Relaxed surfaces of V2Nb2N5 (I41/a)

Miller indices refer to the conventional cell with roughly a = 9.4 Å, c = 8.3 Å. A slab's termination, or an adsorbate's site, needn't be the most stable one. Unless it was free, the lattice is the bulk crystal's, which may come from another functional.

A (001) slab (60 N, 24 Nb and 24 V atoms, net moment 0.8 μB), relaxed in r2SCAN:
108
Lattice="9.4957 0 0 0 9.4957 0 0 0 25.185" pbc="T T F"
N 0 4.748 7.134
N 5.762 2.696 7.339
N 3.733 6.799 7.339
N 4.748 0 7.362
N 2.041 0.967 7.409
N 8.493 1.924 7.405
N 2.698 3.724 7.36
N 6.798 5.772 7.36
N 1.002 7.571 7.405
N 7.454 8.529 7.409
Nb 0.941 2.642 7.504
Nb 7.546 3.834 7.502
Nb 1.949 5.662 7.502
Nb 8.555 6.854 7.504
V 6.721 0.907 7.618
V 3.98 1.708 7.59
V 5.515 7.788 7.59
V 2.775 8.589 7.618
N 3.76 1.826 9.439
Nb 5.623 2.924 9.446
N 4.748 4.748 9.449
Nb 3.873 6.572 9.446
N 5.736 7.67 9.439
N 0 0 9.523
V 1.775 0.791 9.488
N 6.752 0.996 9.464
V 8.703 1.714 9.505
N 0.986 2.709 9.478
N 7.628 3.736 9.475
Nb 2.914 3.853 9.486
Nb 6.582 5.642 9.486
N 1.868 5.76 9.475
N 8.51 6.787 9.478
V 0.793 7.782 9.505
N 2.744 8.5 9.464
V 7.72 8.705 9.488
Nb 6.677 0.911 11.535
Nb 3.899 1.892 11.544
N 8.518 2.01 11.526
V 0.736 3.084 11.467
V 7.448 3.836 11.459
N 0 4.748 11.468
V 2.048 5.66 11.459
V 8.76 6.412 11.467
N 0.978 7.486 11.526
Nb 5.596 7.603 11.544
Nb 2.819 8.585 11.535
N 4.748 0 11.572
N 1.958 1.02 11.551
N 5.745 2.929 11.625
N 2.705 3.747 11.606
N 6.791 5.748 11.606
N 3.751 6.567 11.625
N 7.538 8.476 11.551
N 0 0 13.612
N 6.707 1.024 13.628
Nb 8.658 1.885 13.633
N 1.002 2.931 13.556
N 7.448 3.746 13.576
N 2.048 5.749 13.576
N 8.493 6.565 13.556
Nb 0.838 7.611 13.633
N 2.789 8.471 13.628
Nb 1.936 0.923 13.668
N 3.772 2.009 13.66
V 5.477 3.081 13.723
V 2.704 3.84 13.741
N 4.748 4.748 13.716
V 6.792 5.655 13.741
V 4.019 6.415 13.723
N 5.724 7.486 13.66
Nb 7.559 8.572 13.668
N 4.748 0 15.653
V 6.601 0.837 15.693
N 2.001 1.006 15.721
V 3.971 1.667 15.679
N 8.519 1.822 15.744
N 5.718 2.733 15.714
Nb 0.875 2.924 15.735
N 2.873 3.747 15.714
Nb 7.662 3.851 15.695
N 0 4.748 15.734
Nb 1.833 5.645 15.695
N 6.623 5.749 15.714
Nb 8.621 6.572 15.735
N 3.778 6.763 15.714
N 0.977 7.674 15.744
V 5.524 7.829 15.679
N 7.494 8.49 15.721
V 2.895 8.659 15.693
V 1.987 0.911 17.562
V 8.722 1.695 17.596
V 0.774 7.801 17.596
V 7.509 8.585 17.562
Nb 5.671 2.668 17.677
Nb 2.783 3.829 17.681
Nb 6.713 5.667 17.681
Nb 3.825 6.827 17.677
N 0 0 17.825
N 6.798 0.986 17.774
N 3.745 1.909 17.77
N 1.014 2.69 17.849
N 7.448 3.732 17.814
N 2.048 5.763 17.814
N 8.482 6.806 17.849
N 5.75 7.586 17.77
N 2.698 8.51 17.774
N 4.748 4.748 18.059

A (110) slab (40 N, 16 Nb and 16 V atoms, net moment 1.3 μB), relaxed in r2SCAN with the first 26 atoms held:
72
Lattice="7.8822 0 0 -3.5574 7.0337 0 0 0 28.2089" pbc="T T F"
N 0.576 2.085 12.042
N 2.612 5.614 11.995
Nb 7.274 0.328 12.165
V 1.58 3.886 12.286
V 0.966 6.665 12.565
Nb -1.171 3.189 12.687
N 5.527 1.432 12.809
N -0.066 4.936 12.857
N 2.9 0.689 13.389
V 3.706 2.557 13.415
Nb -1.885 6.051 13.415
N 4.993 4.183 13.504
N 0 0 14.104
N 2.162 3.517 14.104
N 1.48 6.344 14.705
Nb 6.25 1.049 14.794
N -0.694 2.899 14.82
V 0.609 4.461 14.794
N 4.435 2.169 15.352
N -1.217 5.578 15.4
Nb 3.374 0.394 15.522
V 5.511 3.87 15.644
V 2.754 3.163 15.923
Nb -2.99 6.64 16.044
N 1.6 1.455 16.167
N 3.831 4.865 16.214
N 7.716 0.092 7.466
N -0.71 2.944 7.983
N 1.387 6.441 8.066
V 6.062 1.031 8.194
Nb 0.26 4.786 8.213
N 4.386 2.082 8.6
N -1.33 5.696 8.615
Nb 5.493 3.805 8.923
V -3.089 6.718 8.902
V 3.448 0.381 9.104
N 3.758 4.921 9.321
N 1.684 1.298 9.393
Nb 2.862 3.01 9.594
N 1.074 4.2 9.936
N 6.83 0.599 10.01
Nb -0.068 2.365 9.958
V 2.188 6.019 9.976
N 3.955 0.016 10.726
N 6.111 3.485 10.729
N -2.409 6.351 11.357
V 2.155 0.921 11.516
N 3.204 2.816 11.476
Nb 4.426 4.65 11.491
V 0.026 2.553 16.685
Nb 2.073 5.878 16.724
N 6.747 0.758 16.836
N 1.108 4.123 16.764
N 3.938 0.009 17.468
N -1.764 3.514 17.455
Nb 2.193 1.025 18.238
N 3.261 2.861 18.25
V 4.374 4.603 18.225
N -2.578 6.394 18.234
V 7.129 0.535 18.585
N 0.44 2.132 18.778
N 2.769 5.689 18.85
V -1.25 3.164 19.087
Nb 1.608 3.865 19.226
Nb 0.984 6.731 19.281
N 5.725 1.406 19.57
N -0.109 4.882 19.594
V -1.647 5.81 19.876
Nb 3.994 2.508 20.095
N 5.184 4.17 20.102
N 2.869 0.528 20.207
N 2.403 3.411 20.802

A (310) slab (80 N, 32 Nb and 32 V atoms, net moment 1.2 μB), relaxed in r2SCAN with the first 53 atoms held:
144
Lattice="8.2569 0 0 -4.1285 15.014 0 0 0 26.7429" pbc="T T F"
Nb 2.103 11.47 11.21
V -2.073 11.578 11.265
N -2.064 13.513 11.461
N 2.064 13.513 11.461
V 2.055 0.433 11.658
Nb 6.232 0.542 11.712
N 4.115 0.612 11.846
N 0.042 0.705 11.765
V -0.009 2.806 11.894
Nb 4.167 2.752 12.003
N 2.051 2.618 12.073
N 6.235 2.699 12.166
N -0.042 4.808 12.257
Nb 2.025 4.755 12.421
N 4.142 4.889 12.351
V 6.202 4.701 12.53
N 2.078 6.895 12.578
N 6.151 6.802 12.659
Nb -0.039 6.965 12.712
V 4.138 7.074 12.766
N 0 9.008 12.963
N 4.128 9.008 12.963
V 4.138 10.943 13.159
Nb -0.039 11.051 13.213
N 2.078 11.122 13.347
N -2.106 11.215 13.266
V -2.055 13.316 13.396
Nb 2.025 13.262 13.504
N 4.142 13.128 13.574
N -0.042 13.209 13.668
N 2.106 0.304 13.759
Nb 0.039 0.251 13.922
N 6.179 0.385 13.852
V 4.119 0.196 14.031
N -0.014 2.391 14.079
N 4.17 2.298 14.16
Nb 2.103 2.461 14.213
V 6.184 2.57 14.267
N 2.064 4.504 14.464
N 6.193 4.504 14.464
V 6.184 6.439 14.66
Nb 2.103 6.547 14.715
N -0.014 6.617 14.849
N 4.17 6.711 14.768
V 4.119 8.812 14.897
Nb 0.039 8.758 15.006
N -2.078 8.624 15.076
N 2.106 8.705 15.169
N 4.087 10.814 15.26
Nb -2.103 10.76 15.424
N 0.014 10.895 15.354
V 2.073 10.706 15.532
N -2.051 12.901 15.581
N 4.144 1.307 7.518
N -0.074 1.332 7.556
Nb 1.968 1.383 7.68
N 6.241 3.422 7.735
V 6.27 1.522 7.812
N 2.007 3.228 7.778
Nb 4.175 3.328 8.061
N 0.139 5.285 8.144
N 3.83 5.364 8.109
V -0.044 3.281 8.217
Nb 6.348 5.506 8.262
N -2.016 7.493 8.306
V 2.002 5.789 8.47
N 2.02 7.589 8.536
Nb -2.054 9.395 8.738
N 4.096 9.703 8.761
N 0.007 9.81 8.788
V 2.1 9.387 8.885
N 2.027 11.635 8.964
N -2.012 11.75 9.059
Nb 4.168 11.725 9.231
N -0.041 13.717 9.22
N 4.186 13.79 9.212
V -0.015 11.766 9.329
Nb 2.087 13.683 9.495
Nb 4.121 0.696 9.606
N 2.021 0.762 9.593
N 6.245 0.892 9.566
V 0.004 0.726 9.663
V -2.057 13.674 9.657
N -0.007 3.022 9.956
N 4.146 3.021 9.956
V -0.053 5.026 10.201
Nb 4.157 5.184 10.216
N 6.242 5.126 10.319
N 2.011 5.266 10.292
Nb 6.202 7.29 10.424
V 2.047 7.346 10.521
N 0.045 7.141 10.602
N 4.094 7.24 10.652
N 2.115 9.345 10.84
N -2.096 9.444 10.786
V 4.13 9.186 10.898
Nb 0.013 9.26 10.874
N -0.04 11.457 11.131
N 4.191 11.316 11.162
N 2.003 12.839 15.653
Nb 4.051 12.903 15.712
V 0.061 12.968 15.714
N 0.023 14.983 15.966
N 4.106 14.98 15.954
V 4.124 2.053 16.15
Nb 0.004 2.044 16.204
N 2.114 1.993 16.296
N 6.15 2.197 16.256
Nb 2.045 4.224 16.534
V 6.232 4.33 16.549
N 4.167 4.112 16.616
N -0.036 4.172 16.574
N 2.039 6.296 16.787
N 6.235 6.359 16.799
V -0.039 6.163 16.879
Nb 4.152 6.265 16.974
N 0.085 8.263 17.169
N 4.098 8.431 17.239
V 2.095 8.838 17.329
N -2.051 10.608 17.385
Nb -2.058 8.591 17.454
N 2.047 10.583 17.464
Nb -1.973 12.719 17.633
V 2 12.656 17.619
V 0.018 14.773 17.728
N 0.049 12.742 17.803
N 4.123 12.673 17.841
Nb 4.103 14.749 17.9
V 2.108 1.688 18.09
Nb 6.162 1.755 18.165
N -2.024 14.713 18.187
N 2.039 14.665 18.191
N 4.088 1.736 18.361
N 0.04 1.837 18.473
V -0.038 4.085 18.532
N 2.07 3.67 18.619
N 6.226 3.783 18.658
Nb 4.121 4.036 18.65
N 0.055 5.863 18.876
V 0.127 7.667 18.947
N 4.049 5.945 19.113
Nb 3.87 7.83 19.222
N -1.663 8.193 19.288
N 1.953 8.167 19.267
